Relaxed structures from a DFT study of C on O's site in HfZrO4 (Pc)

They can include metastable forms and reference structures, such as a clean host or a free molecule. Learned potentials proposed many of the starting structures, and made any amorphous part.

A periodic cell (CHf24O95Zr24, charge +3, net moment 1 μB), relaxed in HSE06:
144
Lattice="-5.2703 -10.0914 5.0721 -5.2277 5.0457 -10.1443 5.2845 -5.0457 -10.1443" pbc="T T T"
Zr -0.087 -1.172 -17.767
O -1.346 0.215 -16.503
O -1.353 -4.884 -16.322
O -0.671 -2.161 -15.997
Hf 0.304 -3.873 -15.431
Hf -2.42 -1.109 -15.308
Hf -2.46 -6.339 -15.231
O -3.768 -0.205 -13.96
O -1.188 0.171 -13.954
O -3.652 -5.171 -13.932
C -0.889 -3.338 -13.594
O -4.428 -7.847 -13.481
O -1.762 -2.277 -13.489
O -1.766 -7.057 -13.397
O 0.392 -2.88 -13.374
O -4.479 -2.839 -13.383
Zr -2.731 -8.87 -12.684
Zr -5.379 -6.248 -12.656
Zr 2.526 -3.905 -12.655
Zr -2.79 1.206 -12.678
Zr -0.089 -0.937 -12.566
Zr -2.847 -3.902 -12.502
Zr 0.051 -6.478 -12.398
O -3.974 -10.245 -11.413
O -1.356 -9.876 -11.401
O -4.041 -5.23 -11.365
O 1.266 -5.162 -11.38
O -1.369 -4.966 -11.428
O 3.858 -4.864 -11.411
O -4.004 -0.186 -11.407
O -1.375 0.225 -11.398
O -3.336 -7.875 -10.898
O -5.959 -7.245 -10.878
O 1.893 -2.786 -10.937
O -5.956 -2.189 -10.859
O -0.742 -2.184 -10.934
O -3.34 2.195 -10.861
O -3.351 -2.856 -10.807
O -0.735 -7.308 -10.746
Hf -2.415 -11.238 -10.151
Hf 0.226 -8.993 -10.084
Hf -5.047 -8.906 -10.145
Hf -2.453 -6.222 -10.099
Hf 2.833 -6.228 -10.124
Hf -5.11 -3.873 -10.099
Hf 0.184 -3.825 -10.14
Hf -2.429 -1.159 -10.116
Hf -5.061 1.167 -10.122
O -1.187 -9.934 -8.856
O -3.824 -5.229 -8.864
O 1.443 -5.212 -8.882
O -6.462 -4.88 -8.867
O -1.182 -4.856 -8.889
O 4.082 -4.862 -8.888
O -3.799 -0.17 -8.897
O -1.163 0.179 -8.878
O -3.817 -10.282 -8.847
O -6.43 0.172 -8.807
O 3.355 -7.238 -8.36
O 0.739 -2.835 -8.376
O -2.02 -12.286 -8.34
O -4.532 -7.931 -8.333
O 0.761 -7.921 -8.339
O -7.168 -7.23 -8.339
O -1.907 -7.207 -8.3
O -4.543 -2.886 -8.321
O -7.175 -2.202 -8.33
O -1.896 -2.176 -8.346
O -4.521 2.169 -8.312
Zr -2.718 1.175 -7.652
Zr -0.156 -11.297 -7.571
Zr -2.738 -8.881 -7.568
Zr 2.503 -8.909 -7.557
Zr -5.397 -6.238 -7.596
Zr -0.126 -6.23 -7.614
Zr -8.042 -3.905 -7.632
Zr -2.754 -3.865 -7.599
Zr 2.484 -3.85 -7.624
Zr -5.403 -1.239 -7.597
Zr -0.124 -1.171 -7.583
O -3.969 -0.234 -6.404
O 1.228 -10.292 -6.312
O -4.012 -10.197 -6.274
O -1.394 -9.911 -6.309
O -9.301 -5.242 -6.332
O -4.005 -5.242 -6.341
O 1.257 -5.228 -6.35
O -6.663 -4.871 -6.342
O -1.364 -4.857 -6.336
O -1.39 0.199 -6.33
O -0.722 -12.305 -5.808
O -3.322 -7.877 -5.776
O 1.943 -7.88 -5.8
O -5.957 -7.212 -5.777
O -0.679 -7.239 -5.798
O -8.606 -2.887 -5.828
O -3.335 -2.866 -5.802
O 1.905 -2.857 -5.818
O -5.982 -2.221 -5.809
O -0.719 -2.184 -5.792
O -3.321 2.207 -5.818
Hf 0.178 -13.982 -5.077
Hf -7.705 -6.212 -5.07
Hf -2.413 -6.215 -5.071
Hf -5.062 -3.902 -5.105
Hf 0.183 -3.868 -5.082
Hf -2.455 -1.18 -5.073
Hf -2.424 -11.257 -5.044
Hf 0.227 -8.897 -5.04
Hf -5.044 -8.834 -4.992
O -3.781 -10.246 -3.777
O -1.12 -9.928 -3.784
O -3.821 -5.259 -3.806
O -9.069 -5.2 -3.798
O -1.188 -4.856 -3.795
O -6.465 -4.821 -3.801
O -3.939 -0.109 -3.837
O -1.23 0.178 -3.802
O -1.884 -12.283 -3.279
O -7.152 -7.212 -3.279
O -1.898 -7.227 -3.266
O -4.522 -2.93 -3.319
O 0.689 -2.881 -3.272
O -1.955 -2.162 -3.266
O -4.542 -7.902 -3.211
Zr -2.76 -3.897 -2.554
Zr -2.758 -8.895 -2.496
Zr -5.408 -6.195 -2.524
Zr -0.153 -6.222 -2.519
Zr -0.173 -1.198 -2.538
O -4.039 -10.272 -1.246
O -1.416 -9.918 -1.243
O -4.004 -5.222 -1.244
O -1.413 -4.845 -1.222
O -3.504 -2.715 -0.884
O -3.351 -7.908 -0.691
O -5.978 -7.204 -0.706
O -0.756 -2.203 -0.722
Hf -2.476 -11.275 0.002
Hf -5.102 -8.91 0.001
Hf -2.452 -6.234 0.025
O -3.869 -10.293 1.265
O -3.824 -5.229 1.294
O -4.603 -7.928 1.82

A periodic cell (CHf24O95Zr24, charge +2), relaxed in HSE06:
144
Lattice="-5.2703 -10.0914 5.0721 -5.2277 5.0457 -10.1443 5.2845 -5.0457 -10.1443" pbc="T T T"
Zr -0.09 -1.157 -17.787
O -1.35 0.229 -16.506
O -1.368 -4.875 -16.363
O -0.666 -2.134 -16.033
Hf 0.271 -3.824 -15.419
Hf -2.479 -6.298 -15.255
Hf -2.412 -1.123 -15.309
O -3.762 -0.195 -13.962
O -1.183 0.153 -13.955
O -3.644 -5.145 -13.931
C -0.903 -3.503 -13.616
O -1.761 -2.326 -13.598
O -4.443 -7.848 -13.475
O -1.814 -7.04 -13.416
O -4.478 -2.822 -13.389
O 0.44 -2.953 -13.343
Zr -2.735 -8.87 -12.686
Zr -5.357 -6.224 -12.653
Zr 2.491 -3.904 -12.666
Zr -2.778 1.198 -12.678
Zr -0.105 -1.028 -12.604
Zr -0.038 -6.373 -12.508
Zr -2.767 -3.856 -12.486
O -3.978 -10.24 -11.427
O -1.361 -9.885 -11.411
O -4.032 -5.234 -11.354
O 1.253 -5.199 -11.383
O 3.85 -4.859 -11.421
O -4.002 -0.185 -11.406
O -1.371 0.195 -11.41
O -1.386 -4.982 -11.341
O -0.769 -2.224 -10.951
O -3.326 -7.89 -10.896
O -5.949 -7.238 -10.875
O 1.895 -2.815 -10.907
O -5.955 -2.192 -10.855
O -3.325 2.19 -10.861
O -0.7 -7.301 -10.811
O -3.351 -2.845 -10.774
Hf -2.414 -11.238 -10.156
Hf 0.229 -8.973 -10.111
Hf -5.053 -8.911 -10.148
Hf -2.451 -6.243 -10.082
Hf 2.829 -6.232 -10.132
Hf -5.094 -3.874 -10.102
Hf 0.178 -3.857 -10.137
Hf -2.429 -1.153 -10.113
Hf -5.06 1.171 -10.128
O -3.826 -10.296 -8.861
O -1.187 -9.931 -8.865
O 1.446 -5.215 -8.881
O -6.457 -4.88 -8.867
O 4.08 -4.849 -8.897
O -3.803 -0.167 -8.894
O -1.163 0.178 -8.881
O -3.817 -5.229 -8.849
O -1.178 -4.864 -8.848
O -6.429 0.175 -8.823
O 3.357 -7.226 -8.36
O 0.728 -2.837 -8.374
O -2.018 -12.283 -8.331
O -4.528 -7.926 -8.345
O 0.745 -7.921 -8.344
O -7.163 -7.234 -8.344
O -1.898 -7.231 -8.301
O -4.549 -2.887 -8.3
O -7.177 -2.194 -8.323
O -1.902 -2.172 -8.333
O -4.52 2.176 -8.32
Zr -0.162 -11.29 -7.581
Zr -2.749 -8.906 -7.577
Zr 2.493 -8.902 -7.583
Zr -5.393 -6.236 -7.596
Zr -0.125 -6.238 -7.594
Zr -8.04 -3.898 -7.632
Zr -2.756 -3.863 -7.586
Zr 2.481 -3.842 -7.626
Zr -5.399 -1.222 -7.589
Zr -0.127 -1.175 -7.582
Zr -2.727 1.18 -7.641
O -3.972 -0.229 -6.393
O 1.218 -10.284 -6.316
O -4.028 -10.235 -6.3
O -1.404 -9.915 -6.315
O -9.297 -5.235 -6.339
O -4.016 -5.239 -6.328
O 1.246 -5.215 -6.348
O -6.661 -4.866 -6.339
O -1.38 -4.86 -6.316
O -1.386 0.199 -6.335
O -0.72 -12.298 -5.806
O -3.327 -7.889 -5.786
O 1.928 -7.868 -5.838
O -5.959 -7.222 -5.786
O -0.687 -7.235 -5.781
O -8.607 -2.874 -5.832
O -3.336 -2.868 -5.775
O 1.904 -2.848 -5.816
O -5.979 -2.2 -5.786
O -0.721 -2.183 -5.788
O -3.296 2.216 -5.817
Hf 0.174 -13.974 -5.085
Hf -7.703 -6.214 -5.074
Hf -2.425 -6.219 -5.061
Hf -5.065 -3.886 -5.086
Hf 0.181 -3.868 -5.072
Hf -2.463 -1.168 -5.073
Hf -2.427 -11.268 -5.048
Hf -5.047 -8.861 -5.019
Hf 0.238 -8.888 -5.025
O -3.786 -10.248 -3.79
O -1.123 -9.923 -3.788
O -9.067 -5.193 -3.81
O -3.824 -5.244 -3.801
O -1.188 -4.859 -3.789
O -6.468 -4.819 -3.802
O -3.942 -0.16 -3.831
O -1.239 0.182 -3.81
O -1.889 -12.27 -3.269
O -7.156 -7.209 -3.281
O -1.909 -7.226 -3.259
O -4.552 -2.921 -3.255
O 0.692 -2.878 -3.265
O -1.956 -2.162 -3.256
O -4.544 -7.905 -3.231
Zr -2.762 -8.899 -2.504
Zr -5.406 -6.201 -2.529
Zr -0.149 -6.225 -2.52
Zr -2.762 -3.886 -2.532
Zr -0.176 -1.19 -2.541
O -4.037 -10.272 -1.253
O -1.412 -9.912 -1.246
O -4.009 -5.242 -1.248
O -1.405 -4.849 -1.225
O -3.399 -2.811 -0.779
O -3.347 -7.913 -0.692
O -5.969 -7.206 -0.707
O -0.725 -2.183 -0.718
Hf -2.467 -11.274 -0.002
Hf -5.1 -8.911 0
Hf -2.451 -6.232 0.022
O -3.866 -10.291 1.26
O -3.83 -5.236 1.29
O -4.605 -7.929 1.819

A periodic cell (CHf24O95Zr24, charge -2), relaxed in HSE06:
144
Lattice="-5.2703 -10.0914 5.0721 -5.2277 5.0457 -10.1443 5.2845 -5.0457 -10.1443" pbc="T T T"
Zr -0.104 -1.181 -17.741
O -1.374 -4.868 -16.474
O -1.369 0.176 -16.472
O -0.678 -2.198 -15.934
Hf -2.423 -6.232 -15.212
Hf 0.206 -3.885 -15.218
Hf -2.411 -1.177 -15.21
O -1.153 0.156 -13.955
O -3.797 -5.229 -13.947
O -1.178 -4.862 -13.946
O -3.786 -0.209 -13.947
O -4.521 -7.913 -13.38
O -1.894 -7.22 -13.399
O -4.524 -2.876 -13.398
O 0.726 -2.88 -13.412
O -1.894 -2.186 -13.404
Zr -2.747 -8.909 -12.656
Zr -5.393 -6.231 -12.656
Zr -0.123 -6.225 -12.678
Zr -2.755 -3.868 -12.675
Zr 2.498 -3.867 -12.689
Zr -0.118 -1.186 -12.681
Zr -2.762 1.186 -12.674
O -4.012 -10.276 -11.386
O -1.382 -9.886 -11.391
O -4.001 -5.235 -11.398
O 1.256 -5.223 -11.407
O -1.375 -4.856 -11.402
O 3.887 -4.839 -11.403
O -4.007 -0.201 -11.394
O -1.375 0.173 -11.411
O -5.917 -7.253 -10.898
O -0.68 -7.219 -10.86
O -3.312 -2.863 -10.866
O 1.935 -2.851 -10.86
O -5.939 -2.186 -10.869
O -0.685 -2.189 -10.864
O -3.297 -7.908 -10.845
O -3.303 2.176 -10.843
Hf -2.414 -11.278 -10.135
Hf -5.059 -8.909 -10.136
Hf 0.21 -8.904 -10.143
Hf -2.418 -6.217 -10.135
Hf 2.858 -6.213 -10.144
Hf -5.058 -3.876 -10.138
Hf 0.213 -3.868 -10.139
Hf -2.431 -1.174 -10.147
Hf -5.054 1.183 -10.14
O -3.804 -10.273 -8.873
O -1.173 -9.893 -8.876
O -3.776 -5.22 -8.872
O 1.462 -5.216 -8.872
O -6.369 -4.901 -8.871
O -1.162 -4.863 -8.875
O 4.083 -4.86 -8.861
O -3.802 -0.187 -8.87
O -6.429 0.195 -8.871
O -1.18 0.183 -8.888
O -7.141 -2.185 -8.377
O -1.91 -2.182 -8.352
O -1.935 -12.229 -8.299
O -4.512 -7.916 -8.343
O 0.724 -7.899 -8.331
O -7.109 -7.291 -8.347
O -1.896 -7.215 -8.331
O 3.339 -7.204 -8.309
O -4.525 -2.869 -8.338
O 0.721 -2.868 -8.335
O -4.538 2.17 -8.316
Zr -0.136 -11.257 -7.603
Zr -2.761 -8.909 -7.614
Zr 2.496 -8.899 -7.601
Zr -5.393 -6.241 -7.596
Zr -0.129 -6.217 -7.597
Zr -8.07 -3.922 -7.62
Zr -2.761 -3.858 -7.597
Zr 2.489 -3.851 -7.583
Zr -5.415 -1.2 -7.613
Zr -0.141 -1.176 -7.613
Zr -2.766 1.174 -7.594
O -4.018 -10.275 -6.351
O 1.231 -10.261 -6.332
O -1.399 -9.881 -6.32
O -4.019 -5.234 -6.329
O 1.231 -5.226 -6.322
O -6.64 -4.881 -6.319
O -1.397 -4.863 -6.33
O -4.033 -0.188 -6.333
O -1.4 0.154 -6.349
O -9.281 -5.234 -6.23
O -0.705 -12.265 -5.789
O -3.335 -7.897 -5.809
O 1.922 -7.903 -5.782
O -5.968 -7.244 -5.791
O -0.698 -7.23 -5.791
O -3.349 -2.858 -5.798
O 1.918 -2.862 -5.781
O -8.621 -2.839 -5.757
O -5.969 -2.194 -5.789
O -0.719 -2.204 -5.816
O -3.339 2.177 -5.778
Hf -2.437 -11.263 -5.081
Hf -5.068 -8.921 -5.086
Hf 0.182 -8.915 -5.062
Hf -7.7 -6.215 -5.054
Hf -2.442 -6.218 -5.068
Hf -5.078 -3.886 -5.068
Hf -2.448 -1.171 -5.07
Hf 0.188 -13.948 -5.046
Hf 0.193 -3.851 -5.044
O -3.824 -10.269 -3.845
O -1.196 -9.914 -3.804
O -9.069 -5.228 -3.757
O -3.808 -5.215 -3.805
O -6.442 -4.877 -3.787
O -1.194 -4.875 -3.807
O -3.863 -0.203 -3.807
O -1.307 0.251 -3.818
O -1.928 -12.267 -3.272
O -4.551 -7.906 -3.305
O -1.911 -7.226 -3.281
O -4.557 -2.87 -3.261
O -1.914 -2.179 -3.296
O -7.185 -7.228 -3.246
O 0.68 -2.955 -3.198
Zr -0.107 -1.119 -2.574
Zr -2.788 -8.912 -2.546
Zr -5.407 -6.256 -2.491
Zr -0.154 -6.225 -2.529
Zr -2.772 -3.848 -2.535
O -4.027 -10.262 -1.349
O -1.402 -9.877 -1.257
O -4.045 -5.2 -1.263
O -1.414 -4.865 -1.26
O -3.374 -7.852 -0.806
O -5.995 -7.211 -0.717
O -3.345 -2.834 -0.729
O -0.72 -2.189 -0.651
Hf -2.492 -11.222 0.039
Hf -2.462 -6.238 0.009
Hf -5.034 -8.987 0.051
C -3.885 -10.295 1.296
O -3.818 -5.184 1.259
O -4.547 -7.797 1.764

A periodic cell (CHf24O95Zr24, charge +3, net moment 1 μB), relaxed in DD-r2SCAN (20.5% exact exchange):
144
Lattice="-5.2573 -10.0683 5.0593 -5.2122 5.0342 -10.1186 5.2723 -5.0342 -10.1186" pbc="T T T"
Zr -0.085 -1.165 -17.729
O -1.333 0.218 -16.464
O -1.342 -4.87 -16.288
O -0.663 -2.152 -15.951
Hf 0.306 -3.863 -15.397
Hf -2.41 -1.107 -15.272
Hf -2.454 -6.321 -15.202
O -3.652 -5.165 -13.903
O -3.761 -0.212 -13.93
O -1.188 0.175 -13.925
C -0.884 -3.334 -13.563
O -1.753 -2.267 -13.454
O -4.425 -7.839 -13.443
O -1.77 -7.027 -13.364
O 0.403 -2.879 -13.344
O -4.473 -2.841 -13.346
Zr -2.722 -8.851 -12.659
Zr -5.363 -6.23 -12.631
Zr 2.517 -3.892 -12.631
Zr -2.778 1.203 -12.649
Zr -2.842 -3.892 -12.476
Zr -0.083 -0.939 -12.544
Zr 0.048 -6.449 -12.389
O -3.955 -10.224 -11.391
O -1.344 -9.848 -11.379
O 1.27 -5.153 -11.356
O -1.359 -4.945 -11.404
O 3.854 -4.847 -11.389
O -3.983 -0.189 -11.381
O -1.361 0.23 -11.374
O -4.024 -5.221 -11.341
O -3.322 -7.86 -10.864
O 1.89 -2.781 -10.903
O -0.737 -2.177 -10.904
O -5.939 -7.224 -10.844
O -3.339 -2.852 -10.774
O -5.936 -2.179 -10.823
O -3.324 2.185 -10.822
O -0.723 -7.279 -10.719
Hf -2.407 -11.207 -10.132
Hf 0.227 -8.967 -10.068
Hf -5.033 -8.887 -10.125
Hf -2.444 -6.205 -10.081
Hf 2.825 -6.211 -10.104
Hf -5.097 -3.866 -10.078
Hf 0.183 -3.819 -10.12
Hf -2.422 -1.152 -10.096
Hf -5.047 1.164 -10.101
O -3.82 -5.224 -8.85
O 1.433 -5.206 -8.868
O -6.452 -4.862 -8.853
O -1.186 -4.836 -8.874
O 4.064 -4.84 -8.873
O -3.798 -0.179 -8.88
O -1.166 0.185 -8.865
O -3.811 -10.263 -8.837
O -1.19 -9.9 -8.844
O -6.421 0.18 -8.794
O -2.018 -12.242 -8.313
O -4.528 -7.924 -8.306
O 0.75 -7.912 -8.312
O -7.156 -7.203 -8.314
O -1.91 -7.178 -8.277
O 3.338 -7.207 -8.333
O -4.539 -2.89 -8.294
O 0.729 -2.84 -8.349
O -7.164 -2.184 -8.302
O -1.898 -2.16 -8.321
O -4.518 2.151 -8.281
Zr -0.154 -11.268 -7.561
Zr -2.727 -8.861 -7.557
Zr -5.38 -6.222 -7.582
Zr -0.124 -6.212 -7.601
Zr -8.021 -3.896 -7.619
Zr -2.745 -3.857 -7.586
Zr 2.48 -3.842 -7.61
Zr -5.386 -1.232 -7.584
Zr -0.122 -1.166 -7.57
Zr -2.709 1.172 -7.638
Zr 2.497 -8.889 -7.544
O -3.951 -0.234 -6.389
O 1.233 -10.271 -6.301
O -3.991 -10.178 -6.266
O -1.38 -9.882 -6.299
O -9.269 -5.233 -6.323
O -3.987 -5.233 -6.33
O 1.261 -5.218 -6.338
O -6.638 -4.856 -6.332
O -1.354 -4.841 -6.325
O -1.378 0.202 -6.321
O -0.716 -12.271 -5.787
O -3.309 -7.863 -5.754
O 1.941 -7.865 -5.778
O -5.938 -7.19 -5.755
O -0.674 -7.217 -5.777
O -8.58 -2.885 -5.807
O -3.323 -2.862 -5.779
O 1.903 -2.853 -5.795
O -5.962 -2.212 -5.788
O -0.715 -2.174 -5.767
O -3.305 2.197 -5.794
Hf 0.175 -13.951 -5.072
Hf -7.686 -6.194 -5.063
Hf -2.408 -6.197 -5.064
Hf -5.05 -3.894 -5.097
Hf 0.183 -3.861 -5.073
Hf -2.449 -1.175 -5.066
Hf -2.418 -11.227 -5.039
Hf 0.224 -8.878 -5.035
Hf -5.031 -8.818 -4.989
O -3.78 -10.23 -3.777
O -1.127 -9.895 -3.783
O -3.818 -5.254 -3.806
O -9.054 -5.194 -3.798
O -6.456 -4.803 -3.801
O -1.191 -4.837 -3.794
O -3.947 -0.123 -3.831
O -1.239 0.188 -3.803
O -1.889 -12.241 -3.267
O -7.144 -7.182 -3.264
O -1.902 -7.198 -3.252
O -4.523 -2.936 -3.303
O 0.678 -2.886 -3.256
O -1.962 -2.144 -3.251
O -4.54 -7.896 -3.199
Zr -2.753 -3.889 -2.552
Zr -2.75 -8.876 -2.498
Zr -5.392 -6.18 -2.525
Zr -0.153 -6.203 -2.518
Zr -0.173 -1.192 -2.538
O -4.021 -10.251 -1.249
O -1.406 -9.89 -1.246
O -3.987 -5.213 -1.246
O -1.401 -4.83 -1.224
O -3.481 -2.721 -0.866
O -3.339 -7.894 -0.681
O -5.959 -7.182 -0.696
O -0.747 -2.191 -0.711
Hf -2.47 -11.246 -0.004
Hf -5.089 -8.891 -0.005
Hf -2.448 -6.217 0.02
O -3.868 -10.277 1.252
O -3.824 -5.224 1.282
O -4.6 -7.92 1.82

A periodic cell (CHf24O95Zr24, charge +2), relaxed in DD-r2SCAN (20.5% exact exchange):
144
Lattice="-5.2573 -10.0683 5.0593 -5.2122 5.0342 -10.1186 5.2723 -5.0342 -10.1186" pbc="T T T"
Zr -0.088 -1.152 -17.748
O -1.338 0.233 -16.468
O -1.357 -4.861 -16.326
O -0.658 -2.124 -15.987
Hf 0.272 -3.814 -15.385
Hf -2.404 -1.119 -15.274
Hf -2.471 -6.281 -15.221
O -3.641 -5.139 -13.901
O -3.757 -0.203 -13.931
O -1.184 0.159 -13.925
C -0.902 -3.5 -13.589
O -1.756 -2.315 -13.565
O -4.439 -7.839 -13.437
O -1.817 -7.016 -13.379
O 0.447 -2.952 -13.31
O -4.471 -2.825 -13.348
Zr -2.725 -8.849 -12.66
Zr -5.34 -6.206 -12.627
Zr 2.485 -3.892 -12.641
Zr -0.101 -1.029 -12.58
Zr -2.767 1.194 -12.649
Zr -0.036 -6.351 -12.488
Zr -2.76 -3.846 -12.454
O -3.96 -10.22 -11.403
O -1.349 -9.858 -11.386
O 1.257 -5.188 -11.359
O 3.848 -4.843 -11.397
O -3.982 -0.188 -11.38
O -1.358 0.199 -11.384
O -4.014 -5.224 -11.328
O -1.376 -4.967 -11.315
O -3.315 -7.875 -10.86
O 1.892 -2.81 -10.872
O -0.768 -2.219 -10.922
O -0.694 -7.277 -10.777
O -5.93 -7.217 -10.839
O -5.934 -2.181 -10.818
O -3.312 2.18 -10.822
O -3.339 -2.842 -10.737
Hf -2.408 -11.208 -10.135
Hf 0.227 -8.951 -10.092
Hf -5.039 -8.892 -10.127
Hf -2.443 -6.227 -10.061
Hf 2.821 -6.213 -10.111
Hf -5.082 -3.867 -10.08
Hf 0.177 -3.85 -10.115
Hf -2.423 -1.147 -10.091
Hf -5.047 1.168 -10.105
O -1.191 -9.898 -8.85
O 1.435 -5.21 -8.866
O -6.448 -4.861 -8.852
O 4.061 -4.828 -8.881
O -3.802 -0.175 -8.876
O -1.167 0.184 -8.866
O -3.821 -10.277 -8.849
O -3.814 -5.224 -8.834
O -1.182 -4.844 -8.832
O -6.421 0.183 -8.808
O -2.016 -12.24 -8.303
O -4.524 -7.919 -8.317
O 0.734 -7.913 -8.317
O -7.152 -7.207 -8.317
O -1.901 -7.201 -8.274
O 3.34 -7.196 -8.332
O -4.546 -2.892 -8.271
O 0.718 -2.841 -8.348
O -7.166 -2.176 -8.294
O -1.904 -2.155 -8.306
O -4.517 2.159 -8.288
Zr -0.16 -11.26 -7.569
Zr -2.74 -8.886 -7.563
Zr 2.486 -8.882 -7.569
Zr -5.378 -6.22 -7.581
Zr -0.123 -6.22 -7.58
Zr -8.019 -3.889 -7.617
Zr -2.748 -3.855 -7.572
Zr 2.476 -3.833 -7.612
Zr -5.384 -1.215 -7.574
Zr -0.125 -1.17 -7.567
Zr -2.718 1.177 -7.626
O -3.954 -0.23 -6.379
O 1.221 -10.263 -6.304
O -4.009 -10.216 -6.289
O -1.391 -9.885 -6.301
O -9.265 -5.227 -6.327
O -3.997 -5.231 -6.315
O 1.249 -5.204 -6.336
O -6.636 -4.85 -6.327
O -1.369 -4.844 -6.304
O -1.375 0.203 -6.323
O -0.715 -12.264 -5.783
O -3.315 -7.875 -5.762
O 1.925 -7.851 -5.816
O -5.941 -7.201 -5.763
O -0.682 -7.213 -5.757
O -8.581 -2.871 -5.809
O -3.324 -2.865 -5.75
O 1.902 -2.844 -5.793
O -5.959 -2.191 -5.763
O -0.716 -2.174 -5.763
O -3.282 2.207 -5.793
Hf 0.172 -13.943 -5.079
Hf -7.683 -6.196 -5.065
Hf -2.42 -6.201 -5.053
Hf -5.053 -3.879 -5.077
Hf 0.18 -3.86 -5.063
Hf -2.457 -1.163 -5.065
Hf -2.421 -11.238 -5.041
Hf 0.235 -8.869 -5.018
Hf -5.035 -8.845 -5.013
O -3.785 -10.232 -3.788
O -1.13 -9.89 -3.784
O -9.052 -5.187 -3.808
O -3.822 -5.238 -3.799
O -6.459 -4.803 -3.801
O -1.192 -4.84 -3.787
O -3.944 -0.168 -3.828
O -1.246 0.191 -3.809
O -1.894 -12.228 -3.255
O -7.147 -7.181 -3.265
O -4.542 -7.899 -3.217
O -1.912 -7.196 -3.244
O -4.551 -2.926 -3.239
O 0.681 -2.883 -3.248
O -1.962 -2.144 -3.24
Zr -2.754 -8.88 -2.503
Zr -5.391 -6.186 -2.528
Zr -0.148 -6.207 -2.518
Zr -2.756 -3.878 -2.53
Zr -0.176 -1.185 -2.539
O -4.019 -10.251 -1.254
O -1.402 -9.885 -1.247
O -3.992 -5.232 -1.249
O -1.394 -4.833 -1.226
O -3.385 -2.808 -0.767
O -3.335 -7.898 -0.681
O -5.949 -7.184 -0.696
O -0.719 -2.172 -0.706
Hf -2.462 -11.245 -0.007
Hf -5.088 -8.891 -0.005
Hf -2.447 -6.214 0.018
O -3.865 -10.274 1.249
O -3.831 -5.231 1.28
O -4.602 -7.922 1.821
